Relaxed surfaces of SrNbO3 (Pm-3m)

Miller indices refer to the conventional cell with roughly a = 4.0 Å. A slab's termination, or an adsorbate's site, needn't be the most stable one. Unless it was free, the lattice is the bulk crystal's, which may come from another functional.

A (100) slab (2 Nb, 6 O and 2 Sr atoms), relaxed in RPBE with the first 5 atoms held:
10
Lattice="4.0938 0 0 0 4.0938 0 0 0 21.5407" pbc="T T F"
Nb 0 0 9.747
O 2.047 0 9.747
O 0 2.047 9.747
O 0 0 11.794
Sr 2.047 2.047 11.794
O 0 0 7.724
Sr 2.047 2.047 7.943
Nb 0 0 13.734
O 2.047 0 13.772
O 0 2.047 13.772

A (100) slab (2 Nb, 6 O and 2 Sr atoms), relaxed in RPBE with the first 5 atoms held:
10
Lattice="4.0938 0 0 0 4.0938 0 0 0 21.5407" pbc="T T F"
O 0 0 6.474
Sr 2.047 2.047 6.693
Nb 0 0 8.497
O 2.047 0 8.497
O 0 2.047 8.497
O 0 0 10.55
Sr 2.047 2.047 10.796
Nb 0 0 12.516
O 2.047 0 12.561
O 0 2.047 12.561

A (100) slab (2 Nb, 6 O and 2 Sr atoms), relaxed in RPBE with the first 5 atoms held:
10
Lattice="4.0938 0 0 0 4.0938 0 0 0 21.5407" pbc="T T F"
O 2.047 0 6.519
O 0 2.047 6.519
Nb 0 0 6.556
O 0 0 8.497
Sr 2.047 2.047 8.497
Nb 0 0 10.588
O 2.047 0 10.558
O 0 2.047 10.558
Sr 2.047 2.047 12.366
O 0 0 12.598

A (100) slab with H added as an adsorbate (1 H, 4 Nb, 12 O and 4 Sr atoms), relaxed in RPBE with the first 10 atoms held:
21
Lattice="4.0938 4.0938 0 -4.0938 4.0938 0 0 0 21.5407" pbc="T T F"
O 0 0 6.474
O 0 4.094 6.474
Sr -2.047 2.047 6.693
Sr 2.047 2.047 6.693
Nb 0 0 8.497
O 0 2.047 8.497
O -2.047 4.094 8.497
Nb 0 4.094 8.497
O 2.047 4.094 8.497
O 0 6.141 8.497
O 0 0 10.488
O 0 4.094 10.555
Sr -2.046 2.048 10.838
Sr 2.048 2.048 10.838
Nb 0.001 4.095 12.511
O 0.001 2.051 12.566
O -2.042 4.095 12.566
O 2.044 4.095 12.566
O 0.001 6.138 12.566
Nb 0.001 0.001 12.728
H 0 0.001 14.533

A (100) slab with H added as an adsorbate (1 H, 4 Nb, 12 O and 4 Sr atoms), relaxed in RPBE with the first 10 atoms held:
21
Lattice="4.0938 4.0938 0 -4.0938 4.0938 0 0 0 21.5407" pbc="T T F"
O 0 2.047 6.519
O -2.047 4.094 6.519
O 2.047 4.094 6.519
O 0 6.141 6.519
Nb 0 0 6.556
Nb 0 4.094 6.556
O 0 0 8.497
Sr -2.047 2.047 8.497
Sr 2.047 2.047 8.497
O 0 4.094 8.497
O -2.047 3.927 10.307
O -0.175 6.149 10.46
O 0.173 2.057 10.626
Nb -4.032 4.099 10.608
Nb -0.049 4.121 10.624
O 2.045 4.27 10.718
O -3.815 3.887 12.498
O -0.384 4.176 12.5
Sr -2.002 2.089 12.647
Sr 2.197 2.333 12.678
H 2.04 4.265 14.125

A (100) slab (4 Nb, 12 O and 4 Sr atoms), relaxed in RPBE with the first 10 atoms held:
20
Lattice="4.0938 4.0938 0 -4.0938 4.0938 0 0 0 21.5407" pbc="T T F"
O 0 2.047 6.519
O -2.047 4.094 6.519
O 2.047 4.094 6.519
O 0 6.141 6.519
Nb 0 0 6.556
Nb 0 4.094 6.556
O 0 0 8.497
Sr -2.047 2.047 8.497
Sr 2.047 2.047 8.497
O 0 4.094 8.497
O -2.048 4.013 10.493
O -0.08 6.138 10.491
O 0.083 2.047 10.624
Nb -4.087 4.098 10.586
Nb 0.004 4.1 10.587
O 2.047 4.177 10.623
Sr -2.053 2.203 12.409
Sr -1.883 6.143 12.41
O -0.185 4.164 12.598
O 0.068 7.997 12.598
